Relaxed structures from a DFT study of S on C's site in SiC (P63mc)

They can include metastable forms and reference structures, such as a clean host or a free molecule. Learned potentials proposed many of the starting structures, and made any amorphous part.

A periodic cell (C47SSi48, charge +2), relaxed in r2SCAN:
96
Lattice="0 0 10.0772 9.2335 5.3309 0 0 10.6619 0" pbc="T T T"
C 1.558 2.691 1.883
C 4.61 2.662 1.889
C 3.077 5.33 1.878
C 6.12 5.334 1.883
S 9.231 5.33 1.855
C 1.55 7.966 1.883
C 4.621 7.993 1.888
C 7.674 8.023 1.883
C 3.11 10.666 1.883
C 6.154 10.662 1.878
C 9.232 10.668 1.888
C 7.679 13.297 1.883
Si 3.082 1.78 2.536
Si 4.579 4.433 2.523
Si 1.547 4.476 2.523
Si 3.1 7.081 2.523
Si 6.147 7.111 2.535
Si 4.65 9.764 2.523
Si 7.682 9.807 2.523
Si 6.128 12.412 2.523
Si 9.23 12.431 2.535
Si 7.457 4.306 2.613
Si 9.232 7.377 2.613
Si 1.77 9.639 2.613
C -0.001 1.796 4.442
C 3.076 1.776 4.421
C 1.539 4.448 4.413
C 4.61 4.44 4.413
C 7.676 4.432 4.442
C 3.081 7.104 4.412
C 6.156 7.107 4.421
C 1.554 9.763 4.442
C 4.621 9.771 4.412
C 7.693 9.779 4.412
C 6.149 12.435 4.412
C 9.232 12.44 4.421
Si -0.001 0 5.035
Si 4.617 2.666 5.046
Si 0 5.33 5.045
Si 3.077 5.331 5.047
Si 4.615 7.997 5.045
Si 6.155 10.662 5.047
Si 1.557 2.683 5.057
Si 6.131 5.338 5.056
Si 1.544 7.971 5.056
Si 7.676 8.014 5.056
Si 3.102 10.668 5.056
Si 7.687 13.302 5.056
C 0 0 6.928
C 1.544 2.678 6.929
C 4.617 2.666 6.929
C 0 5.33 6.928
C 3.078 5.331 6.93
C 6.143 5.329 6.929
C 1.547 7.986 6.929
C 4.616 7.997 6.928
C 7.69 8.009 6.928
C 3.091 10.66 6.929
C 6.155 10.662 6.93
C 7.686 13.317 6.929
Si 1.566 0.904 7.518
Si 7.669 6.235 7.518
Si 0 8.854 7.518
Si 0.001 3.559 7.557
Si 3.087 3.559 7.561
Si 6.152 3.552 7.557
Si 1.54 6.21 7.561
Si 4.61 6.224 7.561
Si 3.083 8.883 7.557
Si 6.149 8.889 7.561
Si 7.695 11.541 7.561
Si 4.625 11.555 7.561
C 1.566 0.905 9.421
C 7.67 6.235 9.421
C 0.001 8.856 9.421
C 0.002 3.558 9.452
C 3.081 3.555 9.455
C 6.154 3.553 9.452
C 1.54 6.218 9.454
C 4.616 6.222 9.454
C 3.081 8.884 9.452
C 6.155 8.887 9.454
C 7.696 11.549 9.454
C 4.619 11.552 9.454
Si 0.001 0.001 9.737
Si 1.539 2.683 10.063
Si 4.613 2.663 10.076
Si 0 5.336 10.076
Si 3.078 5.331 10.069
Si 6.141 5.323 10.062
Si 1.553 7.988 10.063
Si 4.62 7.995 10.075
Si 7.695 8.014 10.063
Si 3.092 10.654 10.063
Si 6.156 10.663 10.069
Si 7.679 13.319 10.063

A periodic cell (C47SSi48), relaxed in r2SCAN:
96
Lattice="0 0 10.0772 9.2335 5.3309 0 0 10.6619 0" pbc="T T T"
Si 4.611 2.67 0.009
Si 3.083 5.34 0.005
Si 0.002 5.352 0.01
Si 4.63 7.998 0.01
Si 6.159 10.672 0.006
S 0.015 0.011 1.904
C 1.565 2.704 1.882
C 4.612 2.669 1.889
C 0 5.338 1.891
C 3.079 5.337 1.891
C 6.118 5.347 1.881
C 1.546 7.95 1.873
C 4.619 8.001 1.89
C 7.659 8.039 1.877
C 3.119 10.68 1.878
C 6.152 10.67 1.892
C 7.683 13.298 1.882
Si 3.081 1.786 2.508
Si 4.595 4.43 2.521
Si 1.536 4.474 2.529
Si 3.091 7.105 2.523
Si 6.149 7.119 2.506
Si 4.629 9.766 2.529
Si 7.689 9.802 2.523
Si 6.126 12.436 2.524
Si 9.232 12.435 2.508
Si 7.421 4.294 2.622
Si 9.221 7.448 2.62
Si 1.84 9.592 2.624
C 3.074 1.782 4.409
C 4.608 4.448 4.413
C 7.671 4.436 4.447
C 1.538 4.454 4.419
C -0.001 7.117 4.41
C 3.082 7.105 4.415
C 6.157 7.114 4.407
C 9.232 7.137 4.443
C 1.556 9.768 4.443
C 4.619 9.778 4.42
C 7.687 9.789 4.415
C 6.149 12.439 4.415
Si 4.616 2.673 5.037
Si 3.077 5.336 5.046
Si 9.231 5.337 5.022
Si 4.616 8.001 5.038
Si 6.151 10.668 5.047
Si 9.231 10.668 5.038
Si 1.554 2.687 5.052
Si 6.131 5.345 5.052
Si 1.547 7.98 5.051
Si 7.678 8.021 5.051
Si 3.097 10.674 5.053
Si 7.687 13.309 5.053
C 1.541 2.679 6.93
C 4.615 2.671 6.927
C 3.071 5.333 6.931
C 6.139 5.336 6.929
C 9.225 5.334 6.919
C 1.543 7.992 6.93
C 4.613 8 6.927
C 7.687 8.013 6.929
C 3.084 10.668 6.931
C 6.149 10.666 6.931
C 9.228 10.668 6.927
C 7.686 13.322 6.931
Si 1.554 0.904 7.528
Si 7.673 6.236 7.528
Si 9.231 14.201 7.529
Si 0 3.565 7.564
Si 3.083 3.564 7.566
Si 6.152 3.559 7.564
Si 1.539 6.215 7.565
Si 4.605 6.228 7.565
Si 3.081 8.89 7.564
Si 6.145 8.898 7.566
Si 7.69 11.547 7.566
Si 4.623 11.559 7.567
C 1.565 0.912 9.425
C 7.68 6.244 9.426
C 0.006 8.873 9.426
C 0.005 3.566 9.458
C 3.086 3.569 9.454
C 6.161 3.565 9.458
C 1.548 6.222 9.453
C 4.616 6.23 9.452
C 3.086 8.894 9.458
C 6.157 8.903 9.453
C 4.628 11.562 9.455
C 7.697 11.556 9.454
Si 0.005 0.012 9.789
Si 1.55 2.682 10.075
Si 6.144 5.346 10.075
Si 1.545 7.991 10.073
Si 7.686 8.018 10.075
Si 3.091 10.676 10.075
Si 7.694 13.323 10.075

A periodic cell (C47SSi48, charge +1, atomic moments summing to 0.3 μB), relaxed in r2SCAN:
96
Lattice="0 0 10.0772 9.2335 5.3309 0 0 10.6619 0" pbc="T T T"
Si 4.61 2.666 0.003
Si -0.001 5.344 0.003
Si 4.624 7.995 0.003
S 0.005 0.008 1.881
C 1.562 2.696 1.88
C 4.611 2.666 1.888
C 3.076 5.332 1.883
C 6.119 5.341 1.88
C 1.548 7.957 1.877
C 4.618 7.997 1.888
C 7.664 8.029 1.877
C 3.114 10.673 1.879
C 6.153 10.665 1.883
C 9.232 10.669 1.888
C 7.681 13.296 1.881
Si 3.081 1.782 2.521
Si 4.586 4.432 2.521
Si 1.539 4.473 2.525
Si 3.094 7.091 2.521
Si 6.146 7.115 2.519
Si 4.639 9.765 2.525
Si 7.685 9.802 2.521
Si 6.126 12.423 2.522
Si 9.231 12.433 2.519
Si 7.438 4.3 2.616
Si 9.225 7.419 2.616
Si 1.802 9.616 2.615
C 3.073 1.779 4.414
C 4.607 4.444 4.412
C 7.673 4.434 4.443
C 1.537 4.45 4.415
C 3.079 7.105 4.412
C 6.155 7.11 4.412
C 9.231 7.131 4.442
C 1.554 9.766 4.441
C 4.619 9.775 4.415
C 7.689 9.783 4.412
C 6.148 12.437 4.412
C 9.231 12.443 4.413
Si 4.615 2.669 5.041
Si 3.075 5.334 5.045
Si 9.231 5.333 5.027
Si 4.615 7.999 5.04
Si 6.153 10.665 5.045
Si 9.231 10.665 5.04
Si 1.554 2.685 5.053
Si 6.13 5.341 5.052
Si 1.543 7.976 5.052
Si 7.676 8.017 5.052
Si 3.098 10.671 5.053
Si 7.686 13.306 5.053
C 1.541 2.679 6.929
C 4.614 2.668 6.927
C 3.074 5.334 6.929
C 6.141 5.332 6.928
C 9.23 5.332 6.923
C 1.544 7.99 6.927
C 4.615 7.999 6.927
C 7.688 8.011 6.927
C 3.086 10.663 6.929
C 6.152 10.664 6.929
C 9.23 10.665 6.927
C 7.684 13.32 6.928
Si 1.559 0.904 7.523
Si 7.671 6.235 7.522
Si 9.231 14.193 7.522
Si -0.001 3.562 7.559
Si 3.083 3.563 7.562
Si 6.15 3.555 7.56
Si 1.539 6.214 7.562
Si 4.607 6.226 7.561
Si 3.081 8.885 7.559
Si 6.147 8.894 7.561
Si 7.691 11.544 7.562
Si 4.623 11.557 7.562
C 1.564 0.908 9.422
C 7.673 6.238 9.423
C 0.002 8.864 9.422
C 0.002 3.563 9.453
C 3.082 3.561 9.452
C 6.155 3.557 9.454
C 1.543 6.22 9.452
C 4.615 6.224 9.451
C 3.083 8.888 9.454
C 6.154 8.893 9.451
C 4.622 11.556 9.453
C 7.695 11.552 9.452
Si 0.001 0.005 9.764
Si 1.543 2.682 10.068
Si 3.079 5.335 10.074
Si 6.142 5.332 10.068
Si 1.548 7.99 10.067
Si 7.69 8.015 10.067
Si 3.09 10.664 10.067
Si 6.156 10.666 10.074
Si 7.686 13.32 10.067

A periodic cell (C47SSi48, charge +2), relaxed in r2SCAN:
96
Lattice="0 0 10.0772 9.2335 5.3309 0 0 10.6619 0" pbc="T T T"
Si 3.085 5.338 0
Si 1.544 7.988 0
Si 4.609 7.997 0
Si 6.152 10.669 0
Si 4.627 13.328 0
Si 7.692 13.319 0
C 1.561 2.677 1.856
C 4.621 2.668 1.886
C 0 5.328 1.891
C 3.083 5.332 1.886
C 6.158 5.332 1.891
C 1.538 7.991 1.886
C 4.613 7.999 1.886
C 7.673 8.008 1.855
C 0 10.636 1.856
C 3.075 10.662 1.891
C 6.151 10.663 1.886
C 7.696 13.322 1.886
Si -0.001 1.776 2.214
Si 4.617 4.442 2.515
Si 1.545 4.454 2.503
Si 3.077 7.107 2.511
Si 6.141 7.106 2.503
Si 1.545 9.761 2.504
Si 4.614 9.773 2.514
Si 7.687 9.784 2.503
Si 3.091 12.437 2.503
Si 6.155 12.438 2.511
Si 9.232 12.436 2.515
Si 7.686 15.092 2.503
S 0.002 1.777 4.409
C 4.622 4.445 4.41
C 1.555 4.471 4.407
C 0 7.101 4.41
C 3.078 7.107 4.404
C 6.122 7.106 4.407
C 1.556 9.745 4.407
C 4.612 9.776 4.41
C 7.68 9.802 4.407
C 3.112 12.438 4.407
C 6.156 12.438 4.404
C 7.676 15.076 4.407
Si 0.001 5.338 5.048
Si 6.15 5.327 5.048
Si 3.106 5.356 5.042
Si 1.549 7.96 5.042
Si 4.582 8.007 5.042
Si 3.085 10.658 5.048
Si 6.13 10.687 5.042
Si 4.654 13.338 5.042
Si 7.687 13.291 5.042
Si 1.782 2.805 5.137
Si 7.454 8.135 5.137
Si 0.001 10.383 5.138
C 0.002 5.333 6.925
C 3.084 5.335 6.926
C 6.154 5.329 6.926
C 1.541 7.989 6.926
C 4.612 7.999 6.925
C 3.081 10.66 6.925
C 6.152 10.665 6.925
C 4.624 13.33 6.925
C 7.695 13.32 6.926
C 1.555 2.674 6.957
C 7.681 8.005 6.957
C 0.001 10.644 6.958
Si 0.002 3.572 7.562
Si 3.112 3.572 7.582
Si 1.545 6.216 7.564
Si 4.619 6.225 7.564
Si 7.68 6.21 7.562
Si 0.002 8.847 7.582
Si 3.074 8.883 7.564
Si 6.125 8.903 7.581
Si 1.557 11.541 7.562
Si 7.693 11.546 7.563
Si 4.618 11.556 7.564
Si 6.163 14.214 7.564
C 0.003 3.555 9.446
C 7.697 6.219 9.447
C 1.542 11.55 9.447
C 3.098 3.564 9.455
C 1.543 6.215 9.454
C 4.622 6.224 9.454
C 0.003 8.866 9.456
C 3.075 8.886 9.454
C 6.141 8.895 9.455
C 7.695 11.546 9.454
C 4.616 11.555 9.454
C 6.163 14.217 9.454
Si 1.559 2.676 10.035
Si 7.678 8.007 10.035
Si 0.002 10.64 10.035
Si 0.001 5.333 10.075
Si 6.155 5.33 10.075
Si 3.081 10.661 10.075

A periodic cell (C47SSi48), relaxed in r2SCAN:
96
Lattice="0 0 10.0772 9.2335 5.3309 0 0 10.6619 0" pbc="T T T"
Si 0.004 5.332 0.002
Si 3.085 5.337 0.007
Si 6.154 5.329 0.001
Si 1.542 7.992 0.005
Si 4.614 8.002 0.005
Si 3.08 10.664 0.002
Si 6.153 10.665 0.005
Si 4.626 13.33 0.008
Si 7.698 13.321 0.005
C 1.554 2.674 1.869
C 4.621 2.667 1.896
C 0.003 5.329 1.891
C 3.082 5.333 1.897
C 6.155 5.33 1.889
C 1.541 7.994 1.895
C 4.615 7.999 1.895
C 7.678 8.006 1.865
C 0.001 10.641 1.866
C 3.078 10.665 1.891
C 6.154 10.664 1.894
C 7.696 13.324 1.895
Si 9.23 7.105 2.286
Si 4.619 4.443 2.529
Si 1.542 4.453 2.52
Si 0.002 7.104 2.529
Si 3.078 7.109 2.537
Si 6.145 7.101 2.52
Si 1.549 9.766 2.518
Si 4.614 9.777 2.529
Si 7.693 9.786 2.517
Si 3.088 12.436 2.52
Si 6.156 12.438 2.537
Si 7.684 15.097 2.52
C 4.625 4.447 4.42
C 1.553 4.475 4.416
C 0.004 7.094 4.417
C 3.079 7.11 4.427
C 6.117 7.094 4.409
C 1.579 9.742 4.406
C 4.606 9.784 4.417
C 7.688 9.825 4.405
C 3.113 12.435 4.415
C 6.157 12.437 4.427
C 7.666 15.078 4.412
S 9.204 7.093 4.458
Si 4.645 2.681 5.056
Si 3.107 5.348 5.056
Si 6.152 5.329 5.053
Si 1.537 7.976 5.062
Si 4.604 8.018 5.066
Si 3.082 10.658 5.054
Si 6.137 10.668 5.063
Si 9.232 10.667 5.054
Si 7.706 13.303 5.065
Si 1.788 2.809 5.153
Si 7.368 8.194 5.18
Si 0.009 10.292 5.177
C -0.001 5.329 6.937
C 3.083 5.337 6.938
C 6.157 5.331 6.936
C 1.548 7.98 6.942
C 4.598 7.995 6.944
C 3.076 10.662 6.937
C 6.146 10.679 6.943
C 4.624 13.328 6.938
C 7.685 13.314 6.943
C 1.553 2.674 6.966
C 7.684 8.001 6.977
C 9.232 15.98 6.976
Si 0 8.85 7.548
Si 6.125 8.902 7.545
Si 1.539 0.893 7.564
Si 0.005 3.552 7.564
Si 3.106 3.57 7.564
Si 1.551 6.215 7.574
Si 4.613 6.232 7.568
Si 7.696 6.219 7.571
Si 3.076 8.874 7.571
Si 4.62 11.561 7.574
Si 7.684 11.553 7.57
Si 6.166 14.206 7.568
C 0.005 8.868 9.45
C 6.144 8.897 9.448
C 1.543 0.891 9.454
C 0.005 3.556 9.454
C 3.098 3.565 9.456
C 1.544 6.215 9.465
C 4.622 6.226 9.463
C 7.693 6.217 9.459
C 3.076 8.889 9.465
C 7.698 11.545 9.465
C 4.616 11.555 9.466
C 6.164 14.215 9.463
Si 1.557 2.676 10.047
Si 7.679 8.007 10.043
Si 0.002 10.642 10.043

A periodic cell (C47SSi48, charge +1, atomic moments summing to 0.3 μB), relaxed in r2SCAN:
96
Lattice="0 0 10.0772 9.2335 5.3309 0 0 10.6619 0" pbc="T T T"
C 1.559 2.676 1.857
C 4.62 2.667 1.885
C 0.001 5.329 1.886
C 3.082 5.332 1.885
C 6.157 5.33 1.886
C 1.541 7.991 1.885
C 4.614 7.998 1.885
C 7.674 8.008 1.857
C 0.001 10.637 1.857
C 3.078 10.662 1.886
C 6.152 10.665 1.885
C 7.696 13.323 1.885
Si 9.232 7.106 2.243
Si 4.617 4.441 2.515
Si 1.543 4.453 2.506
Si 0 7.106 2.517
Si 3.078 7.106 2.518
Si 6.143 7.104 2.506
Si 1.548 9.762 2.504
Si 4.616 9.773 2.517
Si 7.689 9.786 2.504
Si 3.09 12.435 2.506
Si 6.155 12.439 2.518
Si 7.686 15.094 2.506
C 4.624 4.446 4.408
C 1.552 4.475 4.405
C 0.002 7.1 4.409
C 3.078 7.105 4.409
C 6.12 7.101 4.404
S 9.223 7.102 4.434
C 1.569 9.741 4.401
C 4.611 9.778 4.41
C 7.682 9.815 4.401
C 3.113 12.432 4.405
C 6.154 12.44 4.409
C 7.672 15.076 4.405
Si -0.001 5.338 5.046
Si 3.106 5.349 5.044
Si 6.15 5.327 5.046
Si 1.546 7.964 5.045
Si 4.589 8.009 5.047
Si 3.084 10.656 5.046
Si 6.133 10.683 5.046
Si 4.647 13.341 5.044
Si 7.693 13.295 5.047
Si 1.793 2.811 5.144
Si 7.423 8.159 5.148
Si 0.007 10.346 5.148
C -0.001 5.331 6.926
C 3.082 5.336 6.927
C 6.157 5.33 6.925
C 1.543 7.986 6.928
C 4.608 7.996 6.928
C 3.079 10.66 6.926
C 6.149 10.67 6.928
C 4.624 13.328 6.927
C 7.691 13.319 6.928
C 1.552 2.672 6.96
C 7.68 8.003 6.962
C -0.001 10.644 6.962
Si 0.003 3.563 7.558
Si 3.108 3.57 7.568
Si 1.547 6.215 7.563
Si 4.617 6.227 7.559
Si 7.688 6.214 7.562
Si 0.001 8.848 7.566
Si 3.076 8.878 7.56
Si 6.125 8.903 7.566
Si 1.549 11.546 7.557
Si 4.618 11.557 7.563
Si 7.689 11.55 7.559
Si 6.164 14.211 7.559
C 0.004 3.556 9.446
C 7.696 6.219 9.448
C 6.143 8.897 9.45
C 1.544 11.551 9.445
C 3.098 3.565 9.45
C 1.544 6.215 9.454
C 4.623 6.224 9.452
C 0.006 8.867 9.45
C 3.078 8.886 9.452
C 7.697 11.548 9.452
C 4.617 11.555 9.454
C 6.164 14.217 9.452
Si 1.558 2.676 10.035
Si 7.679 8.007 10.035
Si 0.003 10.642 10.035
Si 0.002 5.334 10.071
Si 3.086 5.337 10.075
Si 6.155 5.33 10.071
Si 1.545 7.989 10.075
Si 4.612 7.998 10.075
Si 3.082 10.661 10.071
Si 6.153 10.669 10.075
Si 4.627 13.33 10.075
Si 7.695 13.321 10.075

A periodic cell (C47SSi48), relaxed in r2SCAN:
96
Lattice="0 0 10.0772 9.2335 5.3309 0 0 10.6619 0" pbc="T T T"
Si 3.081 5.327 0.004
Si 1.538 7.981 0.006
Si 4.618 13.315 0.004
Si 7.686 13.305 0.006
C 7.674 7.993 1.85
C 1.549 2.666 1.862
C 0.003 5.322 1.883
C 3.08 5.324 1.893
C 6.152 5.313 1.882
C 1.537 7.983 1.894
C 4.613 7.991 1.88
C 3.063 10.655 1.884
C 6.148 10.65 1.879
C 4.612 13.317 1.891
C 7.69 13.309 1.894
C 9.226 15.963 1.866
Si 9.225 7.099 2.278
Si 1.54 4.445 2.513
Si 4.615 4.43 2.524
Si 3.084 7.103 2.532
Si 6.141 7.089 2.51
Si 1.54 9.755 2.516
Si 4.606 9.767 2.517
Si 7.689 9.773 2.508
Si 3.08 12.425 2.514
Si 6.147 12.418 2.531
Si 9.231 12.423 2.524
Si 7.678 15.081 2.514
C 4.619 4.427 4.418
C 1.56 4.462 4.415
C 6.111 7.05 4.381
C 0.003 7.09 4.418
C 3.098 7.116 4.422
S 9.166 7.134 4.445
C 1.545 9.733 4.416
C 4.573 9.79 4.392
C 7.705 9.823 4.377
C 3.101 12.433 4.413
C 6.146 12.408 4.422
C 7.678 15.059 4.416
Si 6.146 5.317 5.043
Si 3.11 5.357 5.045
Si 1.556 7.954 5.047
Si 3.073 10.651 5.045
Si 9.227 10.653 5.042
Si 4.647 13.317 5.045
Si 7.682 13.271 5.046
Si 1.747 2.781 5.124
Si 4.657 8.039 5.083
Si 6.13 10.596 5.079
Si 9.229 15.742 5.122
Si 7.158 8.289 5.264
C 1.556 2.665 6.949
C 4.612 2.663 6.929
C 3.077 5.322 6.929
C 6.153 5.32 6.928
C 1.531 7.976 6.931
C 9.226 10.647 6.929
C 3.072 10.65 6.929
C 7.691 13.313 6.929
C 9.23 15.954 6.949
C 4.566 7.97 6.963
C 7.712 7.966 6.999
C 6.138 10.7 6.958
Si 6.124 8.891 7.477
Si -0.001 3.542 7.563
Si 3.099 3.56 7.57
Si 1.539 6.203 7.56
Si 4.606 6.218 7.567
Si 7.691 6.202 7.568
Si 3.065 8.864 7.57
Si 1.541 11.536 7.552
Si 7.679 11.544 7.567
Si 4.614 11.556 7.572
Si 6.157 14.198 7.558
Si 9.229 14.17 7.571
C 1.527 0.882 9.441
C 6.134 8.887 9.422
C 0 3.548 9.451
C 3.087 3.553 9.456
C 1.541 6.208 9.455
C 4.617 6.209 9.46
C 7.687 6.199 9.455
C 3.064 8.88 9.462
C 4.6 11.545 9.462
C 7.694 11.537 9.46
C 6.156 14.198 9.453
C 9.229 14.19 9.458
Si 1.545 2.666 10.044
Si 7.663 8 10.029
Si 9.224 15.966 10.048
Si 0 5.323 10.074
Si 6.148 5.312 10.074
Si 4.615 7.995 10.067
Si 6.144 10.647 10.067
Si 3.066 10.654 10.074

A periodic cell (C91SSi92, charge +2), relaxed in r2SCAN:
184
Lattice="1.5389 7.9964 10.0772 10.7724 7.9964 0 -9.2335 10.6619 0" pbc="T T T"
Si 6.155 5.337 0.005
Si -4.617 7.996 0.001
Si -1.543 7.991 0.006
Si 1.543 7.992 0.007
Si 4.618 7.997 -0.001
Si -3.08 10.658 0.003
Si -0.001 10.659 0.005
Si 3.078 10.659 0.002
Si -4.617 13.326 0.001
Si -1.539 13.325 0.004
Si 1.54 13.326 0.004
Si 4.622 13.324 0.005
Si 3.081 15.992 0.001
C 1.557 2.675 1.855
C -0.001 5.328 1.893
C 3.08 5.331 1.886
C -4.618 7.997 1.888
C -1.539 7.993 1.891
C 1.539 7.994 1.892
C 4.618 7.997 1.887
C 7.695 7.996 1.891
C -6.158 10.662 1.893
C -3.079 10.66 1.889
C -0.001 10.661 1.889
C 3.076 10.661 1.888
C 6.153 10.663 1.885
C 9.214 10.672 1.854
C -4.615 13.328 1.889
C -1.537 13.326 1.888
C 1.54 13.326 1.889
C 4.617 13.325 1.89
C 7.691 13.327 1.886
C -3.077 15.994 1.891
C 0.001 15.989 1.886
C 3.077 15.99 1.889
C 1.538 18.636 1.855
Si 10.771 9.773 2.218
Si -1.546 4.454 2.505
Si 1.544 4.454 2.505
Si -3.08 7.111 2.516
Si 0 7.11 2.52
Si 3.08 7.111 2.516
Si 6.152 7.107 2.519
Si -4.614 9.771 2.519
Si -1.539 9.771 2.518
Si 1.538 9.773 2.518
Si 4.612 9.773 2.515
Si 7.68 9.771 2.505
Si -6.143 12.437 2.507
Si -3.074 12.435 2.517
Si 0.002 12.437 2.52
Si 3.078 12.436 2.52
Si 6.153 12.438 2.518
Si -4.614 15.106 2.518
Si -1.54 15.1 2.517
Si 1.539 15.099 2.519
Si 4.62 15.1 2.518
Si -0.009 17.758 2.506
Si 3.085 17.759 2.507
C 1.554 4.472 4.411
C -0.001 7.108 4.413
C 3.081 7.12 4.41
C -4.618 9.775 4.413
C -1.539 9.772 4.411
C 1.535 9.773 4.411
C 4.603 9.772 4.41
C 7.661 9.771 4.411
C -6.123 12.438 4.412
C -3.065 12.433 4.411
C 0.002 12.435 4.413
C 3.077 12.437 4.414
C 6.152 12.439 4.414
C 9.217 12.468 4.411
C -4.612 15.106 4.414
C -1.546 15.093 4.412
C 1.539 15.097 4.416
C 4.625 15.095 4.412
C 7.69 15.117 4.411
C -0.018 17.74 4.412
C 3.094 17.742 4.413
C -3.078 17.77 4.414
S 1.538 20.435 4.409
Si -0.001 5.347 5.049
Si -1.54 8.001 5.038
Si 1.538 8.001 5.037
Si 4.618 8.001 5.039
Si -3.074 10.657 5.038
Si -0.002 10.659 5.036
Si 3.068 10.662 5.036
Si 6.113 10.668 5.041
Si -4.573 13.333 5.044
Si -1.532 13.319 5.04
Si 1.539 13.318 5.039
Si 4.612 13.322 5.039
Si 7.666 13.361 5.043
Si -6.127 16.026 5.042
Si -3.074 15.993 5.042
Si -0.014 15.95 5.044
Si 3.093 15.951 5.044
Si 6.154 15.997 5.041
Si 8.992 10.801 5.137
Si 1.538 18.38 5.139
Si -1.553 18.65 5.051
Si 4.631 18.65 5.051
Si 3.318 21.463 5.138
C 1.539 7.996 6.923
C -3.08 10.66 6.924
C -0.002 10.662 6.924
C 3.077 10.662 6.924
C 6.154 10.662 6.928
C -4.611 13.327 6.93
C -1.538 13.326 6.926
C 1.54 13.327 6.927
C 4.618 13.327 6.926
C 7.692 13.331 6.93
C 10.771 13.329 6.927
C -6.15 15.995 6.928
C -3.077 15.992 6.928
C -0.001 15.986 6.931
C 3.079 15.987 6.932
C 6.155 15.994 6.927
C 9.231 15.993 6.924
C -4.615 18.659 6.925
C -1.541 18.656 6.93
C 4.617 18.657 6.929
C 1.538 18.64 6.957
C -0.015 21.332 6.956
C 3.092 21.332 6.956
Si -0.003 8.885 7.546
Si 3.079 8.885 7.547
Si -1.543 11.55 7.548
Si 1.537 11.551 7.547
Si 4.614 11.553 7.551
Si 7.668 11.567 7.589
Si -3.071 14.216 7.561
Si 0 14.207 7.561
Si 3.08 14.208 7.561
Si 6.152 14.221 7.561
Si 9.229 14.223 7.561
Si 1.539 16.847 7.592
Si -7.691 16.883 7.551
Si -4.611 16.886 7.561
Si -1.542 16.874 7.564
Si 4.62 16.876 7.564
Si 7.693 16.882 7.558
Si -3.083 19.547 7.562
Si -0.016 19.537 7.572
Si 3.093 19.537 7.572
Si 6.161 19.545 7.562
Si 1.539 22.23 7.57
Si 4.646 22.227 7.589
C 3.08 8.884 9.442
C -1.55 11.556 9.44
C 1.539 11.553 9.442
C 4.626 11.556 9.442
C 10.77 16.88 9.442
C 3.078 24.865 9.441
C -3.078 14.217 9.453
C 0 14.213 9.455
C 3.079 14.213 9.455
C 6.157 14.218 9.453
C 9.234 14.216 9.454
C -4.616 16.883 9.454
C -1.539 16.88 9.455
C 1.539 16.873 9.468
C 4.616 16.88 9.455
C 7.695 16.882 9.453
C -3.078 19.547 9.455
C -0.001 19.545 9.454
C 3.076 19.546 9.454
C 6.153 19.546 9.453
C -1.542 22.216 9.466
C 1.539 22.21 9.453
C 4.623 22.212 9.466
Si 1.539 7.979 10.029
Si -0.016 10.672 10.029
Si 3.093 10.671 10.03
Si -1.542 13.33 10.074
Si 1.539 13.328 10.074
Si 4.62 13.331 10.074
Si 9.231 15.993 10.072
Si -4.616 18.658 10.074
Si 7.691 18.658 10.071
Si 1.537 23.986 10.075
